Relaxed surfaces of AsMn3Ni12 (Im-3m)

Miller indices refer to the conventional cell with roughly a = 7.1 Å. A slab's termination, or an adsorbate's site, needn't be the most stable one. Unless it was free, the lattice is the bulk crystal's, which may come from another functional.

A (111) slab (5 As, 15 Mn and 60 Ni atoms, net moment 94.2 μB), relaxed in r2SCAN:
80
Lattice="10.0407 0 0 5.0203 8.6955 0 0 0 22.4812" pbc="T T F"
Mn 7.545 4.356 7.044
Mn 12.536 4.356 7.044
Mn 10.041 8.679 7.044
As 0 0 7.095
Ni 2.49 0.012 7.188
Ni 7.551 0.012 7.188
Ni 1.256 2.15 7.188
Ni 3.773 2.178 7.242
Ni 6.268 2.178 7.242
Ni 8.785 2.15 7.188
Ni 5.02 4.339 7.242
Ni 10.041 4.353 7.213
Ni 3.786 6.533 7.188
Ni 6.255 6.533 7.188
Ni 8.79 6.519 7.213
Ni 11.291 6.519 7.213
Ni 1.244 0.718 9.207
Ni 3.768 0.698 9.177
Ni 6.273 0.698 9.177
Ni 8.797 0.718 9.207
Ni 2.489 2.914 9.177
As 5.02 2.898 9.232
Ni 7.552 2.914 9.177
Mn 10.041 2.89 9.198
Ni 3.741 5.083 9.177
Ni 6.3 5.083 9.177
Ni 8.776 5.067 9.188
Ni 11.306 5.067 9.188
Ni 5.02 7.259 9.207
Mn 7.523 7.251 9.198
Ni 10.041 7.258 9.188
Mn 12.558 7.251 9.198
Mn 2.51 1.449 11.241
Ni 5.02 1.442 11.221
Mn 7.531 1.449 11.241
Ni 3.759 3.627 11.221
Ni 6.281 3.627 11.221
Ni 8.786 3.625 11.241
Ni 11.295 3.625 11.241
Mn 5.02 5.797 11.241
Ni 7.532 5.797 11.241
As 10.041 5.797 11.241
Ni 12.549 5.797 11.241
Ni 8.786 7.969 11.241
Ni 11.295 7.969 11.241
Ni 10.041 1.456 11.26
Ni 6.281 7.967 11.26
Ni 13.8 7.967 11.26
As 0 0 13.25
Mn 5.02 0.009 13.283
Ni 3.777 2.18 13.274
Ni 6.264 2.18 13.274
Ni 8.788 2.2 13.305
Ni 11.293 2.2 13.305
Mn 2.518 4.343 13.283
Ni 5.02 4.335 13.274
Mn 7.523 4.343 13.283
Ni 10.041 4.336 13.293
Ni 6.3 6.511 13.305
Ni 8.776 6.527 13.293
Ni 11.306 6.527 13.293
Ni 13.782 6.511 13.305
Ni 7.552 8.68 13.305
Ni 12.529 8.68 13.305
Ni 1.247 0.72 15.239
Ni 8.793 0.72 15.239
Ni 5.02 7.255 15.239
Ni 3.765 0.748 15.294
Ni 6.276 0.748 15.294
Ni 2.53 2.886 15.294
Ni 7.511 2.886 15.294
Ni 3.786 5.061 15.294
Ni 6.255 5.061 15.294
Ni 8.79 5.075 15.268
Ni 11.291 5.075 15.268
Ni 10.041 7.241 15.268
As 5.02 2.898 15.386
Mn 10.041 2.915 15.437
Mn 7.545 7.238 15.437
Mn 12.536 7.238 15.437

A (110) slab (3 As, 9 Mn and 36 Ni atoms, net moment 56.9 μB), relaxed in r2SCAN with the first 16 atoms held:
48
Lattice="6.1486 0 0 -2.0495 5.797 0 0 0 28.085" pbc="T T F"
Mn 0 0 12.16
Ni 4.101 1.448 12.16
As 2.05 2.898 12.16
Ni -0.002 4.349 12.16
Ni 2.05 0.723 13.416
Ni -0.002 2.173 13.416
Ni 4.101 3.624 13.416
Ni 2.05 5.074 13.416
Ni 0 0 14.669
Mn 4.099 1.449 14.671
Ni 2.05 2.898 14.672
Mn 0 4.348 14.671
Ni 2.051 0.725 15.925
Ni 0 2.175 15.925
Ni 4.099 3.622 15.925
Ni 2.048 5.072 15.925
Mn 2.05 2.898 7.118
Ni 4.168 1.4 7.226
Ni -0.069 4.397 7.226
As 0 0 7.252
Ni 2.068 0.746 8.36
Ni 0.014 2.199 8.36
Ni 4.085 3.598 8.36
Ni 2.031 5.051 8.36
Ni 2.05 2.898 9.635
Ni 0 0 9.654
Mn 4.107 1.444 9.659
Mn -0.008 4.353 9.659
Ni 2.05 0.726 10.902
Ni 0.001 2.174 10.902
Ni 4.098 3.623 10.902
Ni 2.049 5.071 10.902
As 0 0 17.179
Ni 4.096 1.451 17.183
Mn 2.05 2.898 17.182
Ni 0.003 4.346 17.183
Ni 2.051 0.719 18.432
Ni -0.005 2.174 18.432
Ni 4.104 3.623 18.432
Ni 2.048 5.078 18.432
Ni 0 0 19.715
Mn 4.076 1.465 19.716
Ni 2.05 2.898 19.731
Mn 0.023 4.332 19.716
Ni 2.025 0.722 20.849
Ni 0.006 2.15 20.849
Ni 4.093 3.647 20.849
Ni 2.074 5.075 20.849

A (211) slab (4 As, 12 Mn and 48 Ni atoms, net moment 75.8 μB), relaxed in r2SCAN with the first 24 atoms held:
64
Lattice="6.1486 0 0 0 10.0407 0 0 0 25.151" pbc="T T F"
Ni 4.099 1.256 10.766
Ni 4.098 3.764 10.764
Ni 4.098 6.276 10.764
Ni 4.099 8.785 10.766
Mn 0 0 11.489
Ni 0 2.508 11.489
As 0 5.02 11.489
Ni 0 7.532 11.489
Ni 2.05 1.256 12.212
Ni 2.051 3.764 12.214
Ni 2.051 6.276 12.214
Ni 2.05 8.785 12.212
Ni 4.101 0 12.937
Mn 4.099 2.51 12.938
Ni 4.098 5.02 12.939
Mn 4.099 7.531 12.938
Ni 6.147 1.256 13.662
Ni 0 3.764 13.664
Ni 0 6.276 13.664
Ni 6.147 8.785 13.662
As 2.05 0 14.387
Ni 2.05 2.512 14.387
Mn 2.05 5.02 14.387
Ni 2.05 7.529 14.387
Mn 0.005 2.534 7.137
Mn 0.005 7.507 7.137
Ni 0.161 5.02 7.294
Ni 6.068 0 7.362
Ni 1.992 1.247 7.906
Ni 2.051 3.733 7.934
Ni 2.051 6.307 7.934
Ni 1.992 8.794 7.906
As 3.988 0 8.503
Mn 4.101 5.02 8.489
Ni 4.083 2.459 8.569
Ni 4.083 7.581 8.569
Ni 6.126 3.752 9.325
Ni 6.126 6.289 9.325
Ni 6.148 1.279 9.356
Ni 6.148 8.761 9.356
Ni 2.071 5.02 10.045
Ni 2.043 0 10.07
Mn 2.056 2.506 10.059
Mn 2.056 7.535 10.059
Ni 4.101 1.244 15.124
Ni 4.085 3.777 15.122
Ni 4.085 6.263 15.122
Ni 4.101 8.797 15.124
Ni 0.006 0 15.824
Mn 6.147 2.514 15.796
Ni 0.013 5.02 15.798
Mn 6.147 7.526 15.796
Ni 2.071 1.243 16.541
Ni 2.071 8.797 16.541
Ni 2.035 3.74 16.614
Ni 2.035 6.301 16.614
Ni 4.084 2.503 17.23
Ni 4.084 7.537 17.23
As 3.96 5.02 17.304
Mn 4.112 0 17.379
Ni 6.018 3.817 17.841
Ni 6.018 6.224 17.841
Ni 0.047 1.264 17.879
Ni 0.047 8.777 17.879

A (100) slab (3 As, 9 Mn and 36 Ni atoms, net moment 56.8 μB), relaxed in r2SCAN with the first 16 atoms held:
48
Lattice="7.0998 0 0 0 7.0998 0 0 0 23.1561" pbc="T T F"
Ni 1.776 0 10.693
Ni 5.324 0 10.693
Ni 0 1.776 10.693
Ni 3.55 1.774 10.69
Ni 1.774 3.55 10.69
Ni 5.326 3.55 10.69
Ni 0 5.324 10.693
Ni 3.55 5.326 10.69
Mn 0 0 12.466
Mn 3.55 0 12.466
Ni 1.774 1.774 12.466
Ni 5.326 1.774 12.466
Mn 0 3.55 12.466
As 3.55 3.55 12.466
Ni 1.774 5.326 12.466
Ni 5.326 5.326 12.466
Ni 1.774 0 7.235
Ni 5.326 0 7.235
Ni 0 1.774 7.235
Ni 3.55 1.754 7.178
Ni 1.754 3.55 7.178
Ni 5.345 3.55 7.178
Ni 0 5.326 7.235
Ni 3.55 5.345 7.178
As 0 0 8.918
Mn 3.55 0 8.933
Ni 1.788 1.788 8.905
Ni 5.312 1.788 8.905
Mn 0 3.55 8.933
Mn 3.55 3.55 8.873
Ni 1.788 5.312 8.905
Ni 5.312 5.312 8.905
Ni 1.779 0 14.201
Ni 5.32 0 14.201
Ni 0 1.779 14.201
Ni 0 5.32 14.201
Ni 3.55 1.783 14.286
Ni 1.783 3.55 14.286
Ni 5.317 3.55 14.286
Ni 3.55 5.317 14.286
Ni 1.706 1.706 15.917
Ni 5.394 1.706 15.917
Ni 1.706 5.394 15.917
Ni 5.394 5.394 15.917
As 0 0 16.008
Mn 3.55 0 16.058
Mn 0 3.55 16.058
Mn 3.55 3.55 16.146
